Relaxed point defects in Si3N4 (P63/m)

Each is one defect in a periodic cell, named by the atoms that it adds and removes. Nearby atoms may have rearranged, and its site needn't be the most stable one. Unless it was free, the lattice is the bulk crystal's, which may come from another functional.

Se in place of one Si atom (N48SeSi35, charge -4), relaxed in HSE06:
84
Lattice="3.8028 -6.5866 5.8114 -7.6056 0 5.8114 -3.8028 -6.5866 -5.8114" pbc="T T T"
Se -3.52 -6.164 -5.08
N -2.82 -8.684 -2.206
N -6.212 -6.404 -2.186
N -2.43 -4.584 -2.192
N -1.301 -10.825 -0.894
N -8.801 -6.774 -0.812
Si -6.178 -5.419 -0.759
Si -3.557 -9.281 -0.728
N -5.188 -8.566 -0.731
N -1.461 -6.781 -0.714
Si -1.617 -5.075 -0.738
N -4.769 -4.426 -0.696
N -1.378 -1.965 -0.72
N -7.656 -8.709 0.704
N -2.841 -8.701 0.725
Si -6.042 -8.098 0.722
Si -1.346 -7.788 0.738
Si -9.119 -7.603 0.728
N -6.155 -6.358 0.718
N -2.405 -4.59 0.737
Si -3.998 -3.914 0.726
N -3.817 -2.195 0.732
Si -2.243 -1.487 0.719
N 0.025 -8.635 0.763
Si -2.45 -11.958 2.187
Si -5.475 -11.641 2.178
N -3.903 -10.983 2.168
Si -3.574 -9.288 2.169
N -5.192 -8.558 2.176
N -1.472 -6.776 2.191
Si -6.21 -5.434 2.178
Si 1.429 -5.403 2.2
Si -9.129 -5.064 2.217
Si -1.585 -5.074 2.187
N -7.551 -4.35 2.212
N -4.806 -4.412 2.174
N 0.002 -4.396 2.206
Si 0.216 -2.682 2.175
Si -7.388 -2.637 2.19
N -1.382 -1.977 2.153
N -8.788 -6.768 2.264
N -1.301 -10.822 2.372
Si -0.266 -10.482 3.567
N -7.585 -8.772 3.639
N -2.833 -8.689 3.636
Si -6.01 -8.112 3.643
Si 1.567 -8.102 3.623
Si -1.393 -7.733 3.621
N -6.14 -6.368 3.644
N 1.361 -6.396 3.618
N -2.448 -4.615 3.627
Si -4.015 -3.903 3.617
N -3.786 -2.208 3.57
Si -2.2 -1.516 3.627
Si -5.141 -1.147 3.614
N -6.264 -11.208 3.651
Si -7.877 -10.478 3.717
N -0.013 -8.762 3.696
Si -8.952 -7.74 3.661
N -6.57 -2.151 3.651
Si -5.318 -11.652 5.039
N -3.742 -10.94 5.045
Si -3.595 -9.226 5.08
N -5.169 -8.541 5.101
N -1.458 -6.781 5.084
Si -6.202 -5.415 5.095
Si 1.351 -5.375 5.068
Si -1.645 -5.055 5.096
N -7.619 -4.405 5.067
N -4.834 -4.354 5.057
N -0.089 -4.386 5.089
Si -7.395 -2.691 5.088
N -6.06 -11.326 6.533
N -2.78 -8.747 6.541
Si -6.071 -8.088 6.549
Si -1.381 -7.726 6.526
N 1.256 -6.373 6.533
N -6.077 -6.312 6.543
N -2.505 -4.607 6.529
Si -4.065 -3.826 6.537
N -6.527 -2.326 6.533
N -5.156 -8.531 8.002
N -1.458 -6.789 7.973
N -4.806 -4.363 7.983

Sb in place of one Si atom (N48SbSi35, charge -1), loosely relaxed in r2SCAN:
84
Lattice="3.8028 -6.5866 5.8114 -7.6056 0 5.8114 -3.8028 -6.5866 -5.8114" pbc="T T T"
N -2.795 -8.745 -2.171
N -2.378 -4.569 -2.203
N -6.311 -6.402 -2.135
N -1.087 -11.16 -0.792
Si -3.604 -9.221 -0.709
N -5.196 -8.528 -0.722
N -8.987 -6.763 -0.717
N -1.459 -6.761 -0.725
Si -6.176 -5.423 -0.714
Si -1.588 -5.051 -0.729
N -4.758 -4.445 -0.733
N -1.38 -1.921 -0.722
Sb -0.127 -12.182 0.729
N -7.604 -8.764 0.73
N -2.82 -8.718 0.731
N 0.001 -8.683 0.74
Si -6.017 -8.085 0.741
Si -1.336 -7.763 0.732
Si -8.968 -7.718 0.742
N -6.184 -6.361 0.744
N -2.399 -4.561 0.727
Si -3.993 -3.906 0.716
N -3.821 -2.184 0.728
Si -2.244 -1.512 0.725
Si -2.559 -12.009 2.246
Si -5.446 -11.626 2.196
N -3.87 -10.93 2.193
Si -3.605 -9.215 2.177
N -5.2 -8.535 2.195
N -8.985 -6.769 2.202
N -1.468 -6.761 2.185
Si -6.172 -5.421 2.198
Si 1.382 -5.422 2.166
Si -1.594 -5.055 2.182
Si -9.068 -5.016 2.201
N -4.779 -4.411 2.173
N -0.003 -4.368 2.186
N -7.506 -4.345 2.222
Si 0.211 -2.659 2.185
Si -7.385 -2.622 2.191
N -1.377 -1.922 2.178
N -1.072 -11.17 2.266
Si -0.198 -10.52 3.58
N -7.621 -8.781 3.649
N -0.023 -8.802 3.645
N -2.782 -8.737 3.625
Si 1.561 -8.116 3.606
Si -1.377 -7.725 3.611
N -6.186 -6.369 3.645
N 1.275 -6.408 3.593
N -2.435 -4.581 3.634
Si -4.015 -3.893 3.632
N -3.817 -2.185 3.617
Si -2.234 -1.513 3.642
Si -5.179 -1.126 3.642
N -6.219 -11.182 3.677
Si -7.83 -10.501 3.702
Si -6.028 -8.103 3.665
Si -8.988 -7.727 3.663
N -6.586 -2.128 3.653
Si 1.237 -5.431 5.022
Si -5.27 -11.597 5.085
N -3.707 -10.932 5.064
Si -3.581 -9.21 5.085
N -5.162 -8.538 5.091
N -1.42 -6.77 5.081
Si -6.215 -5.412 5.098
Si -1.639 -5.048 5.09
N -7.602 -4.366 5.091
N -4.827 -4.369 5.08
N -0.069 -4.345 5.084
Si -7.397 -2.651 5.096
N -5.991 -11.126 6.55
N -2.778 -8.726 6.544
Si -6.083 -8.118 6.542
Si -1.386 -7.712 6.538
N 1.264 -6.356 6.543
N -6.118 -6.335 6.533
N -2.467 -4.609 6.548
N -6.562 -2.177 6.548
Si -4.043 -3.892 6.557
N -5.158 -8.526 7.998
N -1.417 -6.763 7.997
N -4.82 -4.391 8.022

Sb in place of one Si atom (N48SbSi35, charge -3), loosely relaxed in r2SCAN:
84
Lattice="3.8028 -6.5866 5.8114 -7.6056 0 5.8114 -3.8028 -6.5866 -5.8114" pbc="T T T"
N -2.827 -8.587 -2.261
N -2.397 -4.591 -2.208
N -6.29 -6.437 -2.133
N -1.59 -10.532 -1.014
Si -3.274 -9.45 -0.773
N -4.781 -4.444 -0.751
N -5.105 -8.614 -0.738
N -8.99 -6.773 -0.729
N -1.431 -6.757 -0.726
Si -6.192 -5.444 -0.726
Si -1.596 -5.056 -0.736
N -1.393 -1.962 -0.707
N -7.561 -8.767 0.688
N -2.79 -8.719 0.745
N 0.036 -8.651 0.733
Si -5.939 -8.122 0.683
Si -1.32 -7.769 0.735
Si -8.926 -7.721 0.735
N -6.151 -6.381 0.73
N -2.408 -4.588 0.728
Si -4.006 -3.93 0.699
N -3.846 -2.213 0.717
Si -2.271 -1.541 0.744
Sb -0.1 -12.465 0.828
Si -5.5 -11.637 2.215
N -1.132 -11.123 2.222
N -3.91 -10.96 2.224
Si -3.591 -9.25 2.154
N -5.172 -8.537 2.184
N -8.828 -6.761 2.178
N -1.442 -6.761 2.195
Si -6.188 -5.437 2.185
Si 1.421 -5.392 2.201
Si -1.577 -5.051 2.192
Si -9.104 -5.041 2.176
N -7.524 -4.361 2.224
N -4.792 -4.418 2.161
N 0.014 -4.357 2.206
Si -7.387 -2.649 2.189
Si 0.211 -2.626 2.166
N -1.426 -2.029 2.168
Si -2.566 -12.027 2.251
Si -0.227 -10.534 3.533
N -2.777 -8.772 3.618
N -0.012 -8.804 3.635
N -7.587 -8.711 3.605
Si -5.999 -8.086 3.641
Si 1.576 -8.113 3.615
Si -8.966 -7.682 3.627
Si -1.382 -7.747 3.612
N 1.406 -6.396 3.627
N -2.451 -4.621 3.636
Si -4.013 -3.9 3.615
N -6.584 -2.15 3.648
N -3.805 -2.196 3.608
Si -5.171 -1.144 3.642
N -6.321 -11.181 3.689
Si -7.931 -10.387 3.698
N -6.145 -6.355 3.651
Si -2.179 -1.563 3.673
Si -5.352 -11.602 5.089
N -3.748 -10.963 5.058
Si -3.585 -9.243 5.075
N -5.143 -8.523 5.081
N -1.471 -6.815 5.08
Si -6.204 -5.408 5.105
Si 1.404 -5.4 5.084
Si -1.644 -5.085 5.101
N -0.09 -4.474 5.132
N -7.604 -4.374 5.093
N -4.829 -4.359 5.061
Si -7.393 -2.66 5.094
N -2.784 -8.762 6.542
Si -6.056 -8.096 6.541
Si -1.4 -7.732 6.538
N -2.496 -4.656 6.547
Si -4.031 -3.882 6.529
N -6.53 -2.197 6.524
N -6.035 -11.163 6.552
N 1.209 -6.41 6.596
N -6.084 -6.314 6.552
N -5.147 -8.535 8
N -1.457 -6.782 8.002
N -4.814 -4.342 7.975

Sb in place of one Si atom (N48SbSi35, charge -2, atomic moments summing to 0.5 μB), loosely relaxed in r2SCAN:
84
Lattice="3.8028 -6.5866 5.8114 -7.6056 0 5.8114 -3.8028 -6.5866 -5.8114" pbc="T T T"
N -2.798 -8.725 -2.182
N -6.286 -6.403 -2.156
N -2.394 -4.576 -2.2
N -1.149 -11.037 -0.781
Si -3.59 -9.235 -0.716
N -5.188 -8.536 -0.732
N -8.931 -6.783 -0.718
N -1.451 -6.761 -0.73
Si -6.181 -5.427 -0.728
Si -1.597 -5.051 -0.734
N -4.768 -4.442 -0.733
N -1.39 -1.951 -0.718
N -7.58 -8.784 0.722
N -2.825 -8.704 0.727
N 0.011 -8.662 0.745
Si -6 -8.09 0.735
Si -1.335 -7.762 0.732
Si -8.934 -7.734 0.741
N -6.174 -6.366 0.737
N -2.404 -4.572 0.728
Si -3.998 -3.914 0.711
N -3.83 -2.193 0.73
Si -2.254 -1.516 0.723
Sb -0.083 -12.341 0.752
Si -2.527 -11.985 2.227
Si -5.451 -11.636 2.201
N -1.127 -11.06 2.246
N -3.88 -10.941 2.187
Si -3.595 -9.232 2.172
N -5.19 -8.537 2.193
N -8.907 -6.785 2.197
N -1.465 -6.763 2.19
Si -6.185 -5.427 2.196
Si 1.394 -5.42 2.178
Si -1.591 -5.057 2.182
Si -9.096 -5.035 2.2
N -7.519 -4.354 2.233
N -4.787 -4.415 2.171
N 0.001 -4.372 2.186
Si 0.212 -2.658 2.183
Si -7.388 -2.635 2.196
N -1.392 -1.962 2.168
Si -0.222 -10.515 3.556
N -7.608 -8.781 3.644
N -2.789 -8.735 3.626
Si 1.561 -8.113 3.615
Si -1.379 -7.73 3.616
N -6.174 -6.372 3.648
N 1.296 -6.402 3.608
N -2.439 -4.595 3.635
Si -4.015 -3.899 3.628
N -3.809 -2.194 3.61
Si -2.225 -1.514 3.632
Si -5.17 -1.136 3.643
N -6.234 -11.193 3.672
Si -7.85 -10.499 3.727
N -0.02 -8.794 3.656
Si -6.021 -8.108 3.662
Si -8.972 -7.73 3.657
N -6.582 -2.137 3.657
Si 1.279 -5.402 5.038
Si -5.298 -11.617 5.083
N -3.719 -10.943 5.052
Si -3.584 -9.225 5.083
N -5.156 -8.535 5.093
N -1.431 -6.779 5.086
Si -6.212 -5.414 5.098
Si -1.636 -5.058 5.091
N -7.602 -4.372 5.096
N -4.826 -4.369 5.077
N -0.076 -4.354 5.083
Si -7.397 -2.654 5.098
N -5.988 -11.146 6.548
N -2.781 -8.743 6.547
Si -6.073 -8.112 6.546
Si -1.392 -7.722 6.54
N 1.266 -6.367 6.542
N -6.104 -6.329 6.538
N -2.471 -4.633 6.547
N -6.549 -2.181 6.547
Si -4.036 -3.904 6.559
N -5.153 -8.521 8.005
N -1.425 -6.776 7.999
N -4.819 -4.386 8.018

Sb in place of one Si atom (N96SbSi71, charge +1), loosely relaxed in r2SCAN:
168
Lattice="0 13.1733 0 11.4084 6.5866 0 -3.8028 6.5866 -11.6229" pbc="T T T"
N -2.318 8.507 -10.897
N 1.014 10.995 -10.899
N 3.8 10.982 -10.894
Si -2.14 11.748 -10.899
Si 5.391 11.652 -10.896
Si 2.415 12.013 -10.899
N -2.356 13.443 -10.901
N 5.207 13.391 -10.897
N 1.342 15.132 -10.902
Si -0.227 15.861 -10.906
Sb 7.31 15.88 -10.897
N 4.88 17.52 -10.894
N -2.794 17.605 -10.897
N 0 17.572 -10.897
N 7.63 17.782 -10.895
Si 1.59 18.243 -10.892
Si -1.381 18.608 -10.897
Si 6.17 18.703 -10.893
N 1.411 19.965 -10.889
N 5.181 21.753 -10.89
Si 3.591 22.439 -10.886
N -1.372 11.208 -9.452
Si 2.17 14.682 -9.452
N -1.402 6.369 -9.431
Si -1.544 8.081 -9.403
N 0.02 8.779 -9.426
N 2.791 8.757 -9.438
Si 0.216 10.495 -9.442
N 6.224 11.217 -9.438
N 2.389 12.963 -9.447
Si 5.079 14.269 -9.397
Si -2.424 14.36 -9.439
N -1.027 15.375 -9.448
N 3.761 15.361 -9.449
Si 4.004 17.071 -9.433
N 2.436 17.796 -9.446
N 6.141 19.586 -9.425
Si 1.399 20.908 -9.435
Si 6.006 21.315 -9.429
N 7.6 21.975 -9.441
Si 7.812 23.69 -9.44
N 6.493 15.267 -9.254
Si -1.38 5.423 -7.977
N -2.429 8.55 -7.98
Si 3.583 9.254 -7.98
N 1.011 10.997 -7.991
N 3.787 10.964 -7.991
Si 5.377 11.628 -7.975
Si -2.218 11.655 -8
Si 2.415 12.012 -7.99
N 5.15 13.344 -7.952
N -2.411 13.377 -8.008
N 1.36 15.137 -7.997
Si -0.215 15.853 -8
N 7.591 17.549 -8.01
N 0.004 17.564 -7.985
N 4.813 17.57 -7.988
Si 1.595 18.24 -7.986
Si 6.204 18.605 -7.987
N 1.414 19.962 -7.986
N 5.176 21.749 -7.977
N 8.62 24.176 -7.985
Si 7.394 15.834 -7.888
N -1.389 11.192 -6.551
Si 2.204 14.682 -6.551
N -1.029 15.344 -6.562
Si 8.977 20.91 -6.552
N -1.412 6.375 -6.527
Si 1.378 7.735 -6.532
Si -1.591 8.097 -6.518
N -0.005 8.775 -6.533
N 2.776 8.754 -6.534
Si 0.202 10.493 -6.54
Si 7.81 10.494 -6.535
N 6.224 11.195 -6.529
N 2.382 12.961 -6.541
Si 5.164 14.311 -6.509
N 6.578 15.321 -6.477
N 3.795 15.362 -6.542
Si 4.004 17.078 -6.53
N 2.424 17.783 -6.534
N 6.188 19.547 -6.538
Si 6.008 21.277 -6.531
N 7.599 21.951 -6.539
N -0.008 4.381 -5.082
Si 1.584 5.061 -5.084
Si -1.389 5.423 -5.077
N 1.402 6.783 -5.082
N 5.171 8.55 -5.081
Si 3.586 9.253 -5.086
N 1.007 10.995 -5.09
N 3.794 10.969 -5.086
N 8.619 10.99 -5.083
Si 5.385 11.642 -5.076
Si 2.414 12.009 -5.091
N 5.197 13.365 -5.063
N 1.371 15.138 -5.101
N 8.978 15.135 -5.071
Si -0.214 15.838 -5.125
N 4.812 17.577 -5.082
N 7.596 17.552 -5.085
Si 9.189 18.228 -5.095
Si 6.214 18.596 -5.085
N 9.002 19.951 -5.11
Si 7.393 15.835 -5.043
Si 2.21 14.684 -3.653
N -1.03 15.324 -3.691
Si 8.965 20.898 -3.664
N 2.415 4.609 -3.626
N 6.186 6.372 -3.636
Si 1.376 7.738 -3.635
Si 6.003 8.096 -3.632
N -0.003 8.778 -3.629
N 2.774 8.76 -3.635
N 7.595 8.775 -3.632
Si 0.204 10.495 -3.637
Si 7.808 10.491 -3.635
N 6.228 11.196 -3.626
N 2.389 12.963 -3.641
N 9.993 12.962 -3.625
Si 5.177 14.32 -3.618
Si 9.816 14.69 -3.622
N 6.579 15.338 -3.607
N 3.796 15.362 -3.634
Si 4.004 17.08 -3.63
N 10.024 17.78 -3.641
Si -0.212 2.662 -2.281
N -0.015 4.376 -2.159
Si 1.585 5.07 -2.177
Si 6.218 5.426 -2.185
N 1.393 6.792 -2.175
N 5.161 8.549 -2.184
Si 3.587 9.267 -2.193
N 1.013 11.003 -2.187
N 3.807 10.978 -2.187
N 8.617 10.983 -2.177
Si 5.397 11.652 -2.175
Si 2.423 12.01 -2.193
Si 10.006 12.018 -2.176
N 5.215 13.374 -2.167
N 1.373 15.139 -2.191
N 8.98 15.162 -2.179
Si 7.387 15.84 -2.166
N 4.815 17.584 -2.182
N 7.591 17.55 -2.176
Si 9.181 18.215 -2.194
N 8.954 19.931 -2.22
N 10.292 8.684 -0.916
Si 8.881 7.683 -0.775
Si 2.258 14.669 -0.768
Si 4.018 3.909 -0.732
N 2.431 4.624 -0.724
N 6.192 6.376 -0.728
Si 1.38 7.773 -0.742
Si 5.971 8.095 -0.729
N -0.004 8.801 -0.728
N 2.776 8.789 -0.741
N 7.562 8.774 -0.725
Si 0.207 10.517 -0.731
Si 7.806 10.484 -0.732
N 6.239 11.21 -0.716
N 2.402 12.957 -0.739
N 9.945 12.999 -0.739
Si 5.201 14.322 -0.72
Si 9.81 14.729 -0.728
N 6.594 15.344 -0.711
N 3.823 15.366 -0.742
N 10.027 17.804 -0.731

Sb in place of one Si atom (N96SbSi71, atomic moments summing to 0.7 μB), relaxed in r2SCAN:
168
Lattice="0 13.1733 0 11.4084 6.5866 0 -3.8028 6.5866 -11.6229" pbc="T T T"
N -2.362 8.549 -10.896
N 1.019 10.996 -10.9
N 3.8 10.983 -10.892
Si -2.163 11.731 -10.9
Si 5.391 11.666 -10.895
Si 2.416 12.018 -10.9
N -2.338 13.445 -10.906
N 5.197 13.396 -10.9
N 1.354 15.144 -10.905
Sb 7.159 15.841 -10.895
Si -0.221 15.866 -10.914
N -2.796 17.614 -10.896
N -0.007 17.579 -10.9
N 4.834 17.603 -10.894
N 7.63 17.783 -10.896
Si 1.585 18.248 -10.892
Si -1.387 18.626 -10.897
Si 6.195 18.706 -10.891
N 1.4 19.968 -10.885
N 5.188 21.753 -10.886
Si 3.595 22.439 -10.88
N -1.367 11.218 -9.451
Si 2.194 14.693 -9.458
N -1.019 15.378 -9.458
N 3.783 15.37 -9.451
N -1.41 6.388 -9.431
Si -1.578 8.113 -9.418
N 2.792 8.749 -9.436
N 0.012 8.786 -9.428
Si 0.212 10.501 -9.445
N 6.221 11.222 -9.433
N 2.388 12.969 -9.449
Si 5.107 14.265 -9.369
Si -2.415 14.359 -9.449
Si 4.005 17.086 -9.439
N 2.426 17.794 -9.444
N 6.16 19.593 -9.415
Si 1.385 20.915 -9.434
Si 6.015 21.315 -9.425
N 7.608 21.98 -9.439
Si 7.811 23.698 -9.439
N 6.554 15.112 -9.088
Si -1.38 5.437 -7.982
Si 3.587 9.244 -7.981
N 1.014 10.998 -7.992
N 3.781 10.95 -7.991
N 8.622 11.01 -7.984
Si -2.222 11.647 -8.004
Si 5.367 11.62 -7.967
Si 2.42 12.014 -7.994
N -2.409 13.375 -8.018
N 1.373 15.146 -8.006
Si -0.206 15.859 -8.017
N 7.592 17.536 -7.987
N 0.004 17.572 -7.992
N 4.816 17.583 -7.991
Si 1.594 18.244 -7.988
Si 6.219 18.602 -7.986
N 1.414 19.966 -7.983
N 5.182 21.748 -7.973
N -2.388 8.581 -7.947
N 5.086 13.315 -7.921
Si 7.413 15.809 -7.837
N -1.379 11.197 -6.553
Si 2.218 14.685 -6.561
N -1.02 15.342 -6.589
Si 8.986 20.908 -6.565
N -1.402 6.38 -6.524
Si 1.388 7.734 -6.527
Si -1.568 8.104 -6.507
N 2.79 8.744 -6.531
N 0.018 8.78 -6.517
Si 0.21 10.498 -6.539
Si 7.815 10.497 -6.535
N 6.226 11.191 -6.523
N 2.377 12.961 -6.544
Si 5.174 14.306 -6.5
N 3.808 15.364 -6.542
Si 4.011 17.079 -6.537
N 2.429 17.788 -6.538
N 6.195 19.55 -6.535
Si 6.017 21.277 -6.53
N 7.609 21.953 -6.542
N 6.59 15.312 -6.416
Si -0.2 15.836 -5.158
N 0.001 4.381 -5.098
Si 1.593 5.06 -5.085
Si -1.381 5.424 -5.078
N 1.41 6.783 -5.078
N 5.18 8.554 -5.081
Si 3.595 9.254 -5.087
N 1.013 10.999 -5.086
N 3.797 10.97 -5.088
N 8.622 10.997 -5.082
Si 5.39 11.643 -5.07
Si 2.418 12.015 -5.092
N 1.39 15.147 -5.116
N 9 15.145 -5.057
N 4.818 17.583 -5.088
N 7.603 17.552 -5.068
Si 9.195 18.229 -5.1
Si 6.221 18.598 -5.084
N 9.002 19.948 -5.126
N 5.196 13.361 -5.049
Si 7.408 15.833 -5.008
N -1.019 15.314 -3.752
Si 2.232 14.692 -3.664
Si 8.973 20.895 -3.676
N 2.424 4.615 -3.629
N 6.181 6.374 -3.636
Si 1.386 7.736 -3.63
Si 6.012 8.098 -3.632
N 0.01 8.779 -3.62
N 2.785 8.759 -3.638
N 7.603 8.777 -3.643
Si 0.209 10.498 -3.634
Si 7.814 10.492 -3.631
N 6.23 11.196 -3.62
N 2.396 12.968 -3.645
N 10.004 12.962 -3.625
Si 5.187 14.319 -3.61
Si 9.829 14.69 -3.613
N 6.592 15.326 -3.581
N 3.818 15.369 -3.646
Si 4.012 17.086 -3.635
N 10.03 17.781 -3.645
Si -0.195 2.638 -2.33
N 8.894 19.905 -2.252
N -0.013 4.365 -2.182
Si 1.582 5.061 -2.176
Si 6.223 5.428 -2.183
N 1.4 6.79 -2.175
N 5.171 8.557 -2.186
Si 3.594 9.273 -2.195
N 1.015 11.01 -2.184
N 3.804 10.986 -2.189
N 8.617 10.996 -2.175
Si 5.395 11.655 -2.171
Si 2.421 12.025 -2.189
Si 10.02 12.015 -2.175
N 5.212 13.376 -2.158
N 1.41 15.166 -2.223
N 8.99 15.164 -2.171
N 7.587 17.54 -2.167
N 4.818 17.585 -2.183
Si 9.174 18.209 -2.2
Si 7.394 15.832 -2.147
N 10.345 8.547 -1.077
Si 8.907 7.683 -0.805
Si 2.223 14.7 -0.752
Si 4.014 3.915 -0.731
N 2.435 4.634 -0.726
N 6.19 6.383 -0.729
Si 1.389 7.772 -0.741
Si 5.991 8.108 -0.73
N 0.005 8.806 -0.726
N 2.783 8.792 -0.748
N 7.58 8.785 -0.726
Si 0.205 10.525 -0.729
Si 7.807 10.498 -0.726
N 6.227 11.205 -0.716
N 2.393 12.975 -0.739
N 9.965 13.004 -0.744
Si 5.186 14.329 -0.712
Si 9.821 14.727 -0.723
N 6.595 15.336 -0.699
N 3.813 15.374 -0.739
N 10.025 17.81 -0.734

Sb in place of one Si atom (N48SbSi35, charge +1), relaxed in HSE06:
84
Lattice="3.8028 -6.5866 5.8114 -7.6056 0 5.8114 -3.8028 -6.5866 -5.8114" pbc="T T T"
N -2.776 -8.768 -2.176
N -2.416 -4.594 -2.183
N -6.236 -6.415 -2.146
Si -4.009 -3.925 -2.092
N -1.105 -11.072 -0.903
Si -3.587 -9.277 -0.732
N -5.158 -8.556 -0.713
N -8.996 -6.804 -0.734
N -1.448 -6.76 -0.736
Si -6.216 -5.451 -0.706
Si -1.584 -5.033 -0.721
N -4.81 -4.438 -0.675
N -1.375 -1.962 -0.737
Sb -0.281 -10.472 0.727
N -7.596 -8.784 0.728
N -2.718 -8.826 0.729
N 0.031 -8.578 0.727
Si -6.007 -8.112 0.733
Si -8.974 -7.741 0.727
Si -1.425 -7.649 0.73
N -6.196 -6.392 0.742
N -2.412 -4.588 0.734
N -3.797 -2.195 0.719
Si -2.204 -1.529 0.725
Si -4.004 -3.91 0.755
Si -2.515 -12.08 2.218
Si -5.417 -11.664 2.164
N -3.833 -10.986 2.173
Si -3.59 -9.276 2.187
N -5.164 -8.556 2.182
N -8.995 -6.804 2.192
N -1.453 -6.761 2.194
Si -6.204 -5.44 2.186
Si 1.375 -5.415 2.166
Si -9.14 -5.086 2.214
Si -1.59 -5.034 2.191
N -7.574 -4.391 2.195
N -4.811 -4.418 2.188
N 0.004 -4.376 2.185
Si -7.375 -2.675 2.181
Si 0.219 -2.662 2.176
N -1.367 -1.961 2.182
N -1.103 -11.078 2.355
Si -7.809 -10.5 3.547
N -6.232 -11.21 3.627
N -2.777 -8.771 3.629
N -0.012 -8.804 3.606
Si -6.002 -8.105 3.636
Si 1.586 -8.128 3.615
Si -8.986 -7.744 3.642
Si -1.386 -7.74 3.629
N -6.195 -6.386 3.638
N 1.353 -6.412 3.589
N -2.427 -4.598 3.638
Si -4.011 -3.908 3.628
N -6.578 -2.166 3.629
N -3.795 -2.203 3.624
Si -2.205 -1.543 3.644
Si -5.169 -1.163 3.626
N -7.599 -8.793 3.662
Si -5.342 -11.679 5.046
Si 1.288 -5.492 5.043
N -3.775 -10.98 5.068
Si -3.575 -9.266 5.085
N -5.161 -8.558 5.086
N -1.4 -6.796 5.082
Si -6.219 -5.406 5.067
Si -1.615 -5.072 5.083
N -7.6 -4.374 5.083
N -4.825 -4.392 5.065
N -0.028 -4.399 5.089
Si -7.387 -2.658 5.081
N -6.117 -11.254 6.536
N -2.774 -8.765 6.536
Si -5.935 -8.025 6.532
Si -1.375 -7.746 6.534
N 1.41 -6.378 6.535
N -6.159 -6.332 6.521
N -2.448 -4.63 6.53
Si -4.018 -3.907 6.507
N -6.584 -2.159 6.536
N -4.826 -4.405 7.948
N -5.163 -8.558 7.98
N -1.394 -6.795 7.985

Sb in place of one Si atom (N48SbSi35, atomic moments summing to 0.7 μB), loosely relaxed in HSE06:
84
Lattice="3.8028 -6.5866 5.8114 -7.6056 0 5.8114 -3.8028 -6.5866 -5.8114" pbc="T T T"
N -2.779 -8.751 -2.174
N -2.376 -4.564 -2.157
N -6.313 -6.439 -2.117
Si -3.995 -3.962 -2.042
N -1.048 -11.21 -1.064
Si -3.585 -9.265 -0.729
N -5.167 -8.561 -0.715
N -9.02 -6.785 -0.733
N -1.434 -6.749 -0.738
Si -6.228 -5.449 -0.697
Si -1.56 -5.026 -0.713
N -1.377 -1.955 -0.739
N -4.805 -4.459 -0.619
Sb -0.435 -10.504 0.73
N -7.603 -8.775 0.71
N -2.761 -8.749 0.726
N 0.027 -8.582 0.729
Si -6.012 -8.109 0.732
Si -8.981 -7.723 0.725
Si -1.402 -7.646 0.73
N -2.392 -4.58 0.745
N -3.795 -2.199 0.734
Si -2.204 -1.517 0.726
N -6.212 -6.393 0.752
Si -3.993 -3.917 0.78
Si -2.486 -12.083 2.242
Si -5.386 -11.648 2.154
N -3.801 -10.975 2.158
Si -3.588 -9.261 2.182
N -5.172 -8.557 2.182
N -9.007 -6.784 2.189
N -1.449 -6.758 2.201
Si -6.217 -5.439 2.191
Si 1.39 -5.421 2.157
Si -9.171 -5.055 2.193
Si -1.57 -5.035 2.197
N -7.581 -4.385 2.194
N -4.807 -4.434 2.201
N 0.02 -4.37 2.186
Si -7.381 -2.671 2.179
Si 0.22 -2.654 2.18
N -1.369 -1.953 2.189
N -1.034 -11.245 2.514
Si -7.79 -10.517 3.5
N -6.192 -11.177 3.601
N -7.607 -8.796 3.637
N -2.78 -8.762 3.629
N -0.023 -8.833 3.63
Si -6.011 -8.111 3.638
Si 1.568 -8.145 3.606
Si -8.982 -7.733 3.639
Si -1.375 -7.745 3.629
N -6.204 -6.387 3.639
N 1.292 -6.441 3.563
N -2.411 -4.588 3.638
Si -4.004 -3.915 3.626
N -6.58 -2.157 3.627
N -3.808 -2.212 3.62
Si -5.169 -1.148 3.629
Si -2.223 -1.546 3.65
Si 1.319 -5.494 5.014
Si -5.373 -11.646 5.067
N -3.783 -10.973 5.077
Si -3.58 -9.261 5.084
N -5.162 -8.55 5.084
N -1.397 -6.793 5.083
Si -6.208 -5.411 5.071
Si -1.589 -5.065 5.08
N -7.578 -4.364 5.095
N -4.809 -4.405 5.051
N -0.004 -4.392 5.084
Si -7.388 -2.647 5.08
N -6.167 -11.207 6.536
N -2.774 -8.759 6.536
Si -5.965 -8.045 6.531
Si -1.371 -7.744 6.536
N 1.405 -6.375 6.532
N -6.147 -6.336 6.514
N -2.424 -4.612 6.519
Si -4.004 -3.904 6.481
N -6.59 -2.144 6.537
N -4.811 -4.411 7.895
N -5.164 -8.556 7.979
N -1.394 -6.786 7.982
